Relaxed structures from a DFT study of these cases:
- an O vacancy with added H near the interface of amorphous SiO2 on amorphous InGaZnO4
- an O vacancy near the interface of amorphous SiO2 on amorphous InGaZnO4

They can include metastable forms and reference structures, such as a clean host or a free molecule. Learned potentials proposed many of the starting structures, and made any amorphous part.

A periodic cell (Ga20HIn20O149Si35Zn20, charge +3), relaxed in r2SCAN:
245
Lattice="11 0 0 0 11 0 0 0 26.3236" pbc="T T T"
O 6.932 4.547 0.259
O 4.548 4.152 0.363
O 6.193 1.996 0.626
O 1.586 7.553 0.57
Ga 5.997 0.203 0.738
O 2.623 2.428 0.702
Zn 0.372 5.948 0.709
O 2.017 10.375 0.769
In 5.446 5.962 1.031
O 9.442 6.14 1.04
O 6.413 7.794 1.312
O 9.411 9.357 1.284
Zn 9.582 1.275 1.467
Zn 3.18 4.059 1.885
O 1.39 4.953 2.019
In 8.492 7.614 1.993
Ga 1.332 8.798 1.993
In 2.01 1.049 2.127
H 5.921 2.68 2.248
O 0.115 2.022 2.379
O 6.036 10.664 2.48
Zn 5.157 8.934 2.69
O 4.46 5.451 2.789
O 3.045 8.607 2.89
O 0.093 7.734 3.042
O 8.898 0.81 3.132
O 5.462 2.867 3.094
Ga 0.6 3.657 3.066
O 0.93 10.348 3.154
O 3.526 0.336 3.417
O 2.293 2.899 3.574
Zn 7.74 10.417 3.612
O 7.194 5.615 3.817
O 8.072 8.534 3.762
Zn 3.725 6.961 3.854
Ga 5.741 4.528 3.957
Zn 0.768 6.189 4.028
In 5.325 1.06 4.175
O 10.578 4.64 4.206
Ga 2.483 10.03 4.174
In 10.588 0.745 4.396
O 5.231 8.107 4.48
In 9.938 8.363 4.763
O 2.423 6.196 4.991
Zn 6.973 7.304 5.062
O 6.816 0.132 5.189
In 8.684 4.706 5.176
Ga 2.564 2.224 5.291
O 1.55 0.67 5.436
O 7.1 3.326 5.487
O 4.739 4.615 5.498
O 9.934 10.199 5.648
O 9.855 2.246 5.68
O 8.776 6.792 5.718
O 2.669 9.146 5.738
O 4.242 1.756 5.851
O 0.234 7.274 6.017
Zn 4.849 8.95 6.209
In 7.988 1.442 6.355
Ga 3.145 5.046 6.361
O 1.904 3.566 6.458
Ga 1.909 7.663 6.583
Zn 10.892 3.388 6.847
Ga 5.701 3.682 6.837
O 6.344 7.927 7.039
O 9.516 4.784 7.248
Ga 9.966 6.702 7.341
In 1.975 10.642 7.327
O 3.041 6.516 7.456
O 6.163 1.945 7.564
O 4.315 10.151 7.573
Zn 9.897 10.155 7.62
Ga 4.607 0.963 7.717
O 6.656 4.992 7.797
O 7.911 10.808 7.895
O 4.067 3.999 7.958
O 9.251 8.314 8.038
Ga 7.508 8.976 8.013
O 2.84 1.319 8.233
O 1.611 8.767 8.209
O 8.688 2.295 8.333
O 0.236 0.206 8.459
Ga 2.484 3.095 8.502
Zn 5.805 6.633 8.544
Ga 8.03 4.042 8.627
O 0.37 6.299 8.647
O 0.595 3.316 8.809
Ga 7.034 1.261 9.238
Zn 10.313 1.711 9.321
In 2.331 7.028 9.43
O 4.412 7.634 9.522
O 5.166 0.661 9.637
Ga 10.818 4.865 9.597
O 6.905 8.907 9.757
O 6.779 3.148 9.887
Zn 5.01 4.044 9.923
O 8.991 4.954 9.925
In 4.84 9.594 9.868
Zn 0.942 9.655 9.996
O 3.239 3.054 10.287
O 6.228 5.922 10.538
O 3.413 5.612 10.619
O 7.766 0.6 10.802
O 2.888 10.14 10.759
O 10.373 10.347 10.879
In 3.217 1.141 11.015
In 8.431 9.557 11.039
O 1.385 8.02 11.098
O 9.836 2.356 11.241
O 0.532 4.992 11.291
Ga 7.941 5.787 11.269
Ga 4.748 6.686 11.392
Zn 2.371 4.274 11.543
O 8.949 7.267 11.707
In 7.726 2.503 11.77
Ga 10.677 0.821 12.002
O 1.327 1.621 11.966
O 4.777 8.478 12.058
O 5.683 2.465 12.323
In 0.188 6.888 12.397
Zn 10.517 3.818 12.498
O 7.717 4.5 12.574
In 2.708 8.943 12.746
O 7.605 9.422 12.943
O 3.591 1.082 13.106
O 4.591 5.67 13.11
O 2.221 6.859 13.374
Si 5.111 1.498 13.54
O 2.447 4.167 13.479
O 9.899 10.976 13.47
O 5.92 0.089 13.616
Zn 8.515 7.82 13.628
Ga 5.756 9.147 13.567
O 10.283 5.45 13.652
O 10.421 8.328 13.741
O 1.345 10.149 13.75
Zn 7.877 0.126 13.909
In 6.025 4.161 13.891
Si 3.129 5.615 13.916
O 8.206 2.042 13.954
In 1.925 2.082 14.019
O 10.808 2.611 13.986
Si 10.838 9.822 14.197
O 6.589 7.689 14.444
O 4.057 9.184 14.516
O 5.141 2.493 14.785
Si 9.461 2.505 14.905
Si 9.763 5.41 15.186
O 8.631 6.59 15.385
O 9.101 3.971 15.492
O 3.374 5.68 15.509
O 6.354 5.223 15.556
Si 6.974 6.665 15.654
O 10.362 9.961 15.754
O 1.959 1.976 16.009
O 9.751 1.514 16.146
Si 4.029 9.683 16.076
O 10.991 5.66 16.19
O 5.339 10.621 16.225
O 7.861 10.802 16.358
O 2.704 10.49 16.498
Si 9.479 10.995 16.622
O 4.349 3.74 17.015
Si 3.549 5.12 17.021
O 6.647 7.326 17.092
O 4.248 8.48 17.117
Si 6.479 0.202 17.182
Si 2.396 0.958 17.154
O 6.274 1.792 17.376
O 2.059 4.888 17.652
Si 0.551 5.475 17.68
Si 4.904 2.523 17.885
Si 5.248 7.488 17.901
O 3.731 1.413 17.98
O 4.396 6.121 17.983
O 9.806 10.77 18.175
O 1.229 0.817 18.282
O 0.588 6.954 18.352
O 10.54 4.536 18.56
O 6.463 10.522 18.656
Si 10.849 0.631 19.07
O 10.069 2.026 19.355
O 5.279 3.112 19.362
O 5.715 8.1 19.354
O 2.609 8.211 19.612
Si 10.319 3.539 19.804
Si 1.266 7.312 19.757
Si 5.876 9.644 19.866
O 4.381 10.037 20.387
O 1.69 5.928 20.479
O 0.091 10.866 20.473
O 0.619 3.528 20.744
Si 4.717 3.85 20.65
O 4.96 5.451 20.712
O 0.242 8.19 20.669
O 3.134 3.645 20.82
O 9.093 4.012 20.824
Si 3.316 8.931 20.886
Si 1.811 4.488 21.174
O 6.803 9.921 21.19
Si 0.561 9.622 21.371
O 2.143 9.678 21.726
O 4.004 7.766 21.8
O 5.468 3.215 21.949
Si 4.87 6.424 21.994
O 6.4 6.791 22.332
Si 8.94 3.897 22.412
Si 6.699 10.369 22.742
O 1.759 4.789 22.765
O 8.705 7.953 22.782
O 10.738 9.689 22.771
O 7.898 2.667 22.871
O 6.067 0.848 23.025
Si 6.255 2.445 23.069
O 8.422 5.282 23.149
O 10.305 3.452 23.156
Si 7.688 6.778 23.242
O 4.27 5.566 23.262
O 8.31 10.623 23.25
Si 9.337 9.301 23.408
O 6.019 9.265 23.653
Si 2.878 5.016 23.891
Zn 8.73 1.427 24.434
O 5.947 3.019 24.555
O 3.042 3.554 24.612
Si 10.616 3.54 24.762
O 2.328 6.202 24.864
O 7.37 6.872 24.851
O 2.815 0.814 24.992
O 2.725 9.004 24.983
O 9.453 9.091 25.004
O 0.746 2.463 25.14
O 10.784 5.051 25.307
Si 2.344 2.329 25.425
O 9.162 3.102 25.406
In 5.951 8.523 25.535
In 8.635 5.277 25.694
Si 2.717 7.527 25.698
Si 3.012 10.401 25.793
O 9.418 0.534 26.045
Si 5.863 3.367 26.138
O 4.285 7.307 26.146
Si 8.922 9.99 26.243
O 7.269 10.139 26.162
O 4.601 10.284 26.253

A periodic cell (Ga20HIn20O149Si35Zn20, charge +1), relaxed in r2SCAN:
245
Lattice="11 0 0 0 11 0 0 0 26.3236" pbc="T T T"
O 6.905 4.51 0.005
Si 9.285 10.091 0.11
O 4.696 10.241 0.138
O 7.595 9.967 0.179
O 6.668 1.864 0.44
O 9.713 0.557 0.501
O 1.569 7.457 0.515
O 4.655 3.781 0.567
Zn 0.452 5.758 0.582
Ga 6.24 0.13 0.742
O 2.259 2.454 0.743
O 1.994 10.335 0.741
Zn 8.833 2.153 0.835
In 5.466 5.801 0.945
O 9.541 5.941 1.023
O 6.673 7.475 1.149
O 9.993 9.027 1.146
Ga 0.94 8.735 1.837
Zn 3.117 3.917 1.896
In 8.663 7.54 1.875
In 1.66 0.936 2.051
O 1.283 4.873 2.143
H 8.589 3.135 2.167
O 6.042 10.726 2.517
O 4.377 5.407 2.703
Zn 4.581 9.391 2.652
O 10.942 1.887 2.846
O 2.776 8.531 2.828
O 10.991 7.514 3.049
O 0.713 10.235 3.125
O 3.414 0.148 3.237
O 5.832 2.781 3.188
Ga 0.567 3.541 3.208
Zn 7.762 2.455 3.412
O 2.357 2.87 3.574
O 8.175 8.504 3.645
Zn 3.719 7.014 3.735
Ga 5.604 4.497 3.819
O 7.096 5.572 3.867
Zn 0.868 6.051 3.928
Zn 7.428 10.22 3.876
In 5.115 1.055 4.079
Ga 2.263 9.942 4.125
O 8.475 0.841 4.205
O 5.181 8.223 4.258
O 10.619 4.474 4.519
In 10.577 0.652 4.581
In 9.977 8.211 4.755
O 2.492 6.172 4.949
Zn 6.877 7.356 4.866
Ga 2.543 2.2 5.292
In 8.55 4.883 5.293
O 6.22 10.794 5.334
O 1.656 0.584 5.363
O 7.344 3.164 5.481
O 4.804 4.567 5.468
O 2.647 9.075 5.671
O 10.386 9.924 5.721
O 4.242 1.821 5.835
O 8.663 6.896 5.774
Zn 5.048 9.247 6.005
O 0.242 7.064 6.056
In 7.962 1.257 6.35
O 10.131 1.9 6.256
Ga 3.216 5.019 6.316
O 1.934 3.589 6.412
Zn 10.944 3.668 6.489
Ga 1.945 7.569 6.511
Ga 5.71 3.585 6.782
O 6.279 7.928 6.947
O 9.49 4.789 7.26
In 2.024 10.508 7.253
O 3.071 6.44 7.446
O 6.156 1.873 7.538
Ga 10.036 6.644 7.452
Zn 10.028 9.876 7.633
O 4.26 10.139 7.566
O 8.136 10.593 7.605
Ga 4.553 0.959 7.675
O 6.668 4.956 7.657
O 4.082 3.93 7.917
Ga 7.529 8.87 7.913
O 2.776 1.305 8.119
O 9.239 8.146 8.204
O 1.593 8.639 8.156
O 0.34 0.016 8.437
Zn 10.377 1.666 8.357
O 8.524 2.252 8.411
Ga 2.433 3.07 8.439
Zn 5.721 6.635 8.414
Ga 7.999 4.053 8.613
O 0.567 3.267 8.743
O 0.395 6.164 8.727
Ga 6.887 1.455 9.359
In 2.304 6.985 9.402
O 4.371 7.641 9.502
O 5.083 0.722 9.622
O 6.862 9.036 9.635
Ga 10.797 4.711 9.655
In 4.788 9.619 9.769
O 6.663 3.284 9.898
Zn 4.879 4.111 9.871
O 8.965 4.953 9.91
Zn 0.939 9.665 9.984
O 3.146 3.043 10.231
O 6.265 6.066 10.433
O 3.474 5.567 10.576
O 2.862 10.146 10.716
O 7.69 0.689 10.826
O 10.321 10.356 10.821
In 8.377 9.629 10.934
In 3.143 1.147 10.989
O 1.394 8.023 11.081
Ga 7.927 5.85 11.224
O 0.537 4.994 11.32
Ga 4.769 6.733 11.331
O 9.757 2.539 11.395
Zn 2.363 4.274 11.524
O 8.957 7.311 11.661
Ga 10.57 0.92 11.809
In 7.723 2.636 11.811
O 1.268 1.629 11.946
O 4.762 8.514 12.035
O 5.685 2.505 12.319
In 0.151 6.921 12.356
Zn 10.544 3.858 12.603
O 7.616 4.632 12.573
In 2.7 8.944 12.737
O 7.583 9.482 12.853
O 3.59 1.115 13.059
O 4.569 5.724 13.073
O 9.917 0.07 13.379
O 2.449 4.174 13.45
O 2.191 6.873 13.384
Si 5.1 1.542 13.525
Ga 5.753 9.201 13.534
O 5.919 0.137 13.639
O 10.239 5.516 13.649
Zn 8.514 7.892 13.565
O 10.409 8.409 13.677
O 1.364 10.19 13.731
Zn 7.901 0.202 13.763
In 5.967 4.226 13.895
Si 3.114 5.625 13.894
In 1.882 2.046 13.984
O 8.198 2.101 13.997
O 10.835 2.696 14.126
Si 10.83 9.909 14.121
O 6.625 7.743 14.384
O 4.068 9.211 14.506
O 5.108 2.541 14.768
Si 9.445 2.557 14.963
Si 9.745 5.459 15.191
O 8.643 6.661 15.4
O 9.057 4.036 15.512
O 6.352 5.298 15.54
O 3.412 5.637 15.483
Si 6.986 6.735 15.62
O 10.358 10.049 15.681
O 2.108 2.038 15.958
Si 4.037 9.692 16.076
O 9.7 1.56 16.206
O 0.009 5.667 16.158
O 5.372 10.583 16.263
O 2.726 10.529 16.482
O 7.885 10.762 16.453
Si 9.491 0.016 16.641
Si 3.581 5.104 17.012
O 6.628 7.42 17.034
Si 2.458 1.014 17.123
O 4.396 3.734 17.064
O 4.19 8.462 17.1
Si 6.498 0.174 17.237
O 6.306 1.773 17.388
O 2.082 4.928 17.627
Si 0.565 5.484 17.652
Si 4.957 2.516 17.934
Si 5.236 7.499 17.869
O 3.778 1.41 17.998
O 4.437 6.107 17.962
O 1.246 0.953 18.192
O 9.915 10.758 18.168
O 0.551 6.969 18.306
O 10.594 4.516 18.527
O 6.442 10.519 18.72
Si 10.915 0.698 19.039
O 10.058 2.045 19.319
O 5.712 8.062 19.322
O 5.353 3.068 19.416
O 2.59 8.059 19.634
Si 1.136 7.349 19.747
Si 10.345 3.549 19.798
Si 5.84 9.589 19.891
O 4.314 9.944 20.329
O 0.302 0.005 20.437
O 3.118 4.007 20.412
O 0.15 8.373 20.52
O 1.307 5.996 20.607
O 0.657 3.47 20.731
Si 4.697 3.834 20.658
O 9.137 4.092 20.763
O 5.269 5.341 20.869
Si 3.323 8.797 20.882
Si 1.777 4.544 21.103
Si 0.605 9.708 21.331
O 6.693 9.746 21.25
O 2.17 9.546 21.735
O 4.067 7.643 21.77
O 4.933 2.998 22.027
Si 5.03 6.383 22.079
Si 8.822 3.921 22.336
O 6.504 6.922 22.435
O 7.509 3.024 22.561
O 1.953 4.665 22.7
O 10.808 9.836 22.711
Si 6.717 10.344 22.771
O 6.037 0.811 22.867
O 8.913 8.02 22.877
Si 6.075 2.408 22.996
O 10.1 3.318 23.122
O 8.564 5.372 23.102
O 8.297 10.588 23.086
Si 7.87 6.859 23.247
O 4.402 5.536 23.347
Si 9.42 9.483 23.406
O 6.051 9.358 23.849
Si 2.958 5.002 23.898
O 5.757 2.857 24.53
Si 10.569 3.364 24.676
O 3.007 3.626 24.78
O 2.385 6.261 24.76
O 0.757 2.294 24.898
O 7.584 6.912 24.857
O 2.859 9.012 25.049
O 9.685 9.474 24.993
O 2.995 0.852 25.132
O 10.914 4.888 25.18
Si 2.288 2.315 25.434
O 9.193 3.112 25.537
In 8.722 5.239 25.613
In 6.186 8.43 25.631
Si 2.775 7.512 25.709
Si 3.125 10.397 25.883
Si 5.949 3.19 26.094
O 4.328 7.244 26.204

A periodic cell (Ga20HIn20O149Si35Zn20, charge +1), relaxed in r2SCAN:
245
Lattice="11 0 0 0 11 0 0 0 26.3236" pbc="T T T"
O 4.8 10.335 0.045
Si 9.352 10.162 0.098
O 7.666 9.984 0.189
O 6.811 1.933 0.441
O 9.754 0.631 0.492
O 1.566 7.507 0.492
O 4.695 3.752 0.585
Zn 0.442 5.838 0.554
Ga 6.341 0.197 0.723
O 2.211 2.507 0.735
Zn 8.991 2.308 0.81
O 2.149 10.456 0.811
In 5.415 5.822 0.904
O 9.507 6.004 1.049
O 6.622 7.523 1.147
O 10.053 9.092 1.138
In 8.625 7.682 1.792
Zn 3.041 3.883 1.95
Ga 0.983 8.781 1.863
O 1.02 4.672 2.098
In 1.947 1.032 2.22
Ga 10.56 3.47 2.542
O 6.102 10.813 2.486
O 4.327 5.418 2.663
Zn 4.667 9.409 2.695
O 2.778 8.49 2.804
O 0.042 7.505 3.032
O 6.134 2.864 3.135
O 0.79 10.298 3.113
Zn 8.008 2.471 3.206
O 0.482 2.102 3.36
O 3.215 2.562 3.442
H 9.396 5.266 3.417
O 3.569 10.961 3.353
O 8.212 8.569 3.629
Zn 0.901 5.885 3.686
Zn 3.708 7.021 3.745
Ga 5.568 4.502 3.77
Zn 7.48 10.322 3.833
O 7.026 5.612 3.944
In 5.118 1.239 4.008
O 9.94 4.697 3.99
O 8.611 0.896 4.147
Ga 2.29 9.859 4.139
O 5.177 8.247 4.263
In 10.677 0.631 4.66
In 10 8.126 4.742
Zn 6.882 7.44 4.805
O 2.414 6.113 4.851
Ga 2.586 2.216 5.159
O 6.246 10.902 5.273
O 1.772 0.57 5.387
O 4.759 4.557 5.431
O 7.192 3.08 5.627
In 8.133 4.937 5.649
O 2.655 8.995 5.681
O 10.587 9.818 5.703
O 8.594 6.962 5.829
O 4.289 1.887 5.924
Zn 5.096 9.315 5.986
O 0.204 6.948 6.06
O 1.849 3.569 6.228
Ga 3.141 4.983 6.23
In 7.907 1.21 6.339
O 10.092 1.833 6.332
Ga 1.889 7.517 6.478
Ga 5.574 3.424 6.731
Zn 10.921 3.538 6.693
O 6.245 7.933 6.964
In 2.011 10.459 7.239
O 9.502 4.759 7.26
O 3.022 6.379 7.394
Ga 10.047 6.61 7.489
O 8.222 10.482 7.452
O 6.655 4.886 7.586
Zn 10.08 9.763 7.582
O 4.25 10.113 7.569
Ga 4.5 0.925 7.7
O 6.128 1.765 7.663
O 4.01 3.89 7.906
Ga 7.551 8.823 7.904
O 1.548 8.583 8.131
O 2.735 1.251 8.175
O 9.247 8.088 8.277
Zn 10.283 1.531 8.432
Zn 5.688 6.615 8.37
O 8.482 2.206 8.489
Ga 2.415 3.014 8.477
O 0.328 10.945 8.455
O 0.543 3.219 8.718
Ga 7.908 3.978 8.674
O 0.39 6.093 8.749
Ga 6.784 1.436 9.446
In 2.282 6.95 9.372
O 4.342 7.61 9.48
O 6.86 9.093 9.609
O 4.993 0.682 9.727
Ga 10.762 4.654 9.677
In 4.764 9.58 9.786
O 6.586 3.284 9.934
Zn 4.81 4.098 9.87
O 8.929 4.914 9.907
Zn 0.907 9.638 9.996
O 3.108 3.015 10.258
O 6.264 6.082 10.398
O 3.463 5.541 10.569
O 2.82 10.098 10.745
O 10.297 10.36 10.844
O 7.65 0.687 10.872
In 8.358 9.628 10.945
In 3.128 1.103 11.006
O 1.365 7.982 11.06
Ga 7.91 5.843 11.218
O 0.517 4.96 11.326
Ga 4.762 6.714 11.314
O 9.752 2.524 11.409
Zn 2.346 4.263 11.54
O 8.943 7.299 11.661
Ga 10.564 0.906 11.849
In 7.723 2.626 11.855
O 1.26 1.613 11.969
O 4.762 8.497 12.018
O 5.683 2.504 12.348
In 0.13 6.909 12.349
Zn 10.538 3.844 12.621
O 7.594 4.633 12.573
In 2.686 8.928 12.727
O 7.578 9.473 12.867
O 3.585 1.101 13.074
O 4.56 5.718 13.063
O 9.905 0.057 13.414
O 2.182 6.868 13.378
Si 5.093 1.53 13.543
O 2.444 4.173 13.462
Ga 5.747 9.188 13.525
O 5.919 0.129 13.646
O 10.224 5.508 13.647
Zn 8.501 7.876 13.565
O 10.396 8.394 13.686
O 1.354 10.166 13.737
Zn 7.893 0.186 13.819
In 5.944 4.218 13.904
Si 3.11 5.627 13.895
In 1.888 2.045 13.998
O 8.2 2.099 14.023
O 10.837 2.687 14.136
Si 10.824 9.889 14.14
O 6.606 7.719 14.374
O 4.066 9.21 14.496
O 5.091 2.528 14.786
Si 9.452 2.558 14.982
Si 9.746 5.466 15.194
O 8.635 6.659 15.399
O 9.075 4.038 15.534
O 6.354 5.282 15.547
O 3.425 5.646 15.479
Si 6.977 6.724 15.616
O 10.366 10.033 15.705
O 2.108 2.055 15.971
O 0.019 5.702 16.141
Si 4.039 9.7 16.065
O 9.72 1.56 16.218
O 5.374 10.594 16.251
O 7.889 10.783 16.418
O 2.732 10.543 16.471
Si 9.497 0.017 16.647
Si 3.586 5.117 17.013
O 6.627 7.421 17.026
Si 2.461 1.022 17.128
O 4.396 3.745 17.074
O 4.197 8.475 17.093
Si 6.504 0.189 17.218
O 6.305 1.785 17.385
O 2.084 4.947 17.618
Si 0.574 5.52 17.638
Si 4.959 2.526 17.943
Si 5.24 7.513 17.867
O 3.779 1.418 18.006
O 4.439 6.122 17.963
O 1.242 0.946 18.187
O 9.895 10.78 18.183
O 0.576 7.007 18.287
O 10.589 4.562 18.504
O 6.477 10.524 18.695
Si 10.906 0.728 19.037
O 10.066 2.088 19.299
O 5.728 8.081 19.314
O 5.36 3.08 19.424
O 2.616 8.106 19.606
Si 1.165 7.39 19.726
Si 10.345 3.595 19.777
Si 5.873 9.61 19.877
O 4.351 9.981 20.313
O 0.29 0.05 20.442
O 3.131 4.023 20.416
O 0.179 8.413 20.498
O 1.347 6.039 20.587
O 0.66 3.523 20.704
Si 4.71 3.858 20.664
O 9.13 4.146 20.729
O 5.277 5.37 20.862
Si 3.348 8.841 20.858
Si 1.789 4.581 21.092
O 6.737 9.781 21.227
Si 0.628 9.747 21.315
O 4.077 7.682 21.749
O 2.197 9.601 21.702
O 4.955 3.038 22.041
Si 5.04 6.423 22.065
Si 8.828 3.988 22.307
O 6.511 6.97 22.417
O 7.532 3.072 22.553
O 1.959 4.702 22.691
O 10.848 9.855 22.705
Si 6.762 10.384 22.746
O 6.075 0.848 22.84
O 8.928 8.071 22.877
Si 6.106 2.443 22.998
O 10.138 3.415 23.059
O 8.561 5.432 23.081
O 8.341 10.639 23.064
Si 7.871 6.92 23.239
O 4.408 5.588 23.337
Si 9.455 9.53 23.398
O 6.107 9.386 23.816
Si 2.956 5.076 23.887
O 5.798 2.864 24.541
Si 10.586 3.451 24.616
O 2.372 6.368 24.697
O 0.775 2.388 24.849
O 3.008 3.731 24.812
O 7.588 6.974 24.852
O 9.739 9.539 24.982
O 3.026 0.945 25.118
O 2.87 9.111 25.068
O 10.899 4.974 25.16
Si 2.292 2.392 25.434
O 9.188 3.177 25.436
In 8.721 5.303 25.597
In 6.168 8.5 25.623
Si 2.769 7.593 25.679
Si 3.192 10.5 25.888
Si 6.002 3.219 26.103
O 4.319 7.29 26.164
O 6.914 4.576 26.32

A periodic cell (Ga20HIn20O149Si35Zn20, charge +3), relaxed in r2SCAN:
245
Lattice="11 0 0 0 11 0 0 0 26.3236" pbc="T T T"
O 4.432 7.398 0.118
O 7.561 10.109 0.097
O 7.135 4.495 0.298
O 4.744 4.232 0.405
Zn 0.597 5.929 0.584
O 1.633 7.633 0.606
O 6.326 2.013 0.695
O 2.85 2.409 0.748
Ga 6.175 0.214 0.758
O 2.178 10.448 0.79
Zn 9.513 1.751 1.091
O 9.721 6.093 1.093
O 6.988 7.542 1.051
O 10.019 9.323 1.12
In 5.72 5.966 1.243
Zn 3.31 4.108 1.812
O 1.534 4.934 1.929
Ga 1.026 8.944 1.895
In 8.893 7.692 1.989
In 1.974 1.122 2.12
O 0.057 2.171 2.284
H 5.842 2.681 2.264
O 5.885 10.717 2.488
O 8.793 0.85 2.654
O 4.446 5.505 2.828
Zn 4.486 9.452 2.878
Ga 0.637 3.772 3.012
O 2.667 8.658 2.998
O 5.307 2.899 3.062
O 10.885 7.856 3.136
O 0.745 10.523 3.076
Zn 7.652 10.525 3.414
O 3.442 0.215 3.483
O 2.223 2.85 3.601
O 8.043 8.65 3.62
O 7.093 5.631 3.698
Zn 3.572 7.008 3.752
Ga 5.678 4.509 4.023
In 10.334 0.91 4.108
O 10.544 4.729 4.127
Zn 0.6 6.348 4.132
In 5.215 1.125 4.188
Ga 2.128 10.132 4.282
O 5.062 8.229 4.398
Zn 6.846 7.4 4.791
In 9.729 8.523 4.886
O 6.841 0.276 5.044
O 2.31 6.262 4.987
In 8.618 4.761 5.072
Ga 2.425 2.211 5.321
O 1.4 0.664 5.439
O 6.948 3.44 5.413
O 9.706 2.401 5.498
O 4.608 4.641 5.519
O 8.612 6.85 5.638
O 9.751 10.445 5.557
O 2.494 9.193 5.797
O 4.117 1.753 5.864
O 0.099 7.361 6.019
Zn 4.703 8.94 6.178
In 7.915 1.522 6.301
Ga 3.002 5.081 6.317
O 1.796 3.582 6.459
Ga 1.778 7.699 6.631
Zn 10.774 3.419 6.804
Ga 5.582 3.73 6.852
O 6.221 7.958 6.996
O 9.416 4.842 7.167
Ga 9.836 6.734 7.315
In 1.863 10.673 7.367
O 6.081 1.984 7.516
O 2.881 6.505 7.471
O 4.244 10.162 7.563
Zn 9.752 10.307 7.556
Ga 4.523 0.98 7.697
O 6.568 5.008 7.808
O 9.15 8.416 7.878
Ga 7.386 9.016 7.944
O 7.767 10.862 7.851
O 3.981 4.019 7.986
O 2.76 1.338 8.25
O 8.663 2.345 8.234
O 1.534 8.795 8.278
O 0.113 0.282 8.416
Ga 2.405 3.12 8.517
Zn 5.739 6.66 8.508
Ga 7.955 4.053 8.594
O 0.232 6.369 8.653
O 0.515 3.369 8.791
Ga 6.954 1.246 9.191
Zn 10.245 1.772 9.322
In 2.263 7.025 9.451
O 4.352 7.619 9.507
O 5.105 0.665 9.607
Ga 10.748 4.909 9.595
O 6.851 8.902 9.713
In 4.772 9.587 9.822
O 6.739 3.12 9.856
Zn 4.962 4.036 9.911
O 8.918 4.956 9.889
Zn 0.891 9.616 10.04
O 3.181 3.055 10.3
O 6.166 5.886 10.541
O 3.329 5.622 10.646
O 7.736 0.589 10.736
O 2.851 10.129 10.759
O 10.328 10.328 10.874
In 3.169 1.134 11.011
In 8.376 9.546 11.004
O 1.356 7.999 11.142
O 9.79 2.344 11.235
O 0.457 4.987 11.297
Ga 7.887 5.769 11.259
Ga 4.698 6.663 11.394
Zn 2.3 4.263 11.553
In 7.681 2.467 11.744
O 8.907 7.24 11.701
Ga 10.634 0.806 11.995
O 1.283 1.601 11.962
O 4.75 8.453 12.047
O 5.653 2.444 12.313
In 0.176 6.861 12.443
Zn 10.425 3.824 12.511
O 7.722 4.462 12.556
In 2.698 8.916 12.76
O 7.582 9.419 12.918
O 3.558 1.073 13.101
O 4.57 5.635 13.109
O 2.209 6.834 13.41
Si 5.081 1.478 13.533
O 2.412 4.144 13.483
Ga 5.747 9.12 13.546
O 9.877 10.962 13.474
O 5.889 0.068 13.611
Zn 8.495 7.809 13.611
O 10.291 5.436 13.711
O 10.39 8.318 13.748
O 1.328 10.128 13.736
Zn 7.848 0.102 13.93
In 6.021 4.133 13.887
Si 3.116 5.578 13.929
O 8.173 2.018 13.952
In 1.883 2.064 14.017
O 10.768 2.599 13.979
Si 10.824 9.81 14.194
O 6.606 7.666 14.424
O 4.069 9.134 14.513
O 5.127 2.471 14.779
Si 9.427 2.483 14.906
Si 9.751 5.38 15.238
O 8.633 6.573 15.419
O 9.058 3.946 15.495
O 6.351 5.208 15.54
O 3.385 5.613 15.519
Si 6.976 6.647 15.647
O 10.384 9.957 15.759
O 1.94 1.938 16.007
Si 4.042 9.634 16.073
O 9.735 1.501 16.151
O 5.363 10.556 16.239
O 10.955 5.577 16.284
O 2.716 10.455 16.446
O 7.874 10.766 16.351
Si 9.487 10.978 16.628
O 4.405 3.696 17.044
Si 3.574 5.058 17.031
Si 2.403 0.905 17.129
O 6.63 7.313 17.075
O 4.226 8.438 17.125
Si 6.497 0.147 17.196
O 6.283 1.734 17.402
O 2.089 4.791 17.654
Si 0.583 5.372 17.745
Si 4.912 2.461 17.915
Si 5.239 7.45 17.901
O 3.732 1.359 17.959
O 4.399 6.079 17.989
O 9.802 10.742 18.181
O 1.258 0.706 18.265
O 0.643 6.841 18.434
O 10.632 4.414 18.669
O 6.513 10.464 18.668
Si 10.906 0.507 19.089
O 5.728 8.051 19.349
O 5.244 3.006 19.416
O 10.209 1.913 19.475
O 2.669 8.126 19.643
Si 1.358 7.188 19.823
Si 10.433 3.426 19.921
Si 5.903 9.59 19.871
O 4.404 10.004 20.358
O 0.161 10.675 20.446
O 1.842 5.81 20.514
Si 4.766 3.748 20.737
O 4.978 5.354 20.737
O 0.342 8.027 20.777
O 0.681 3.488 20.931
O 9.174 3.83 20.92
Si 3.391 8.868 20.897
O 3.203 3.522 21.043
O 6.799 9.829 21.218
Si 1.904 4.43 21.328
Si 0.645 9.492 21.414
O 4.144 7.733 21.794
O 2.225 9.59 21.764
O 5.618 3.139 21.987
Si 4.976 6.369 21.993
O 6.536 6.674 22.252
Si 9.021 3.746 22.504
O 8.829 7.835 22.707
O 10.826 9.611 22.809
Si 6.773 10.276 22.775
O 1.845 4.844 22.899
O 7.97 2.529 22.984
O 6.118 0.745 23.083
O 8.558 5.164 23.144
Si 6.312 2.341 23.153
Si 7.815 6.66 23.18
O 8.406 10.523 23.166
O 4.384 5.574 23.303
O 10.294 3.168 23.361
Si 9.4 9.188 23.375
O 6.191 9.166 23.746
Si 3.015 5.046 23.994
Zn 9.014 1.339 24.264
O 6.013 2.962 24.612
O 3.201 3.566 24.664
O 7.494 6.765 24.768
Si 10.725 3.467 24.934
O 3.002 0.829 24.997
O 2.551 6.203 25.046
O 9.442 8.961 24.971
O 2.908 9.004 25.064
O 10.872 5.043 25.224
O 0.932 2.472 25.27
Si 2.539 2.327 25.474
In 6.211 8.455 25.643
O 9.696 0.477 25.821
O 9.374 3.019 25.767
In 8.768 5.37 25.782
Si 3.2 10.425 25.829
Si 2.898 7.571 25.869
Si 6.019 3.38 26.186
Si 9.213 9.986 26.213
O 4.804 10.306 26.234
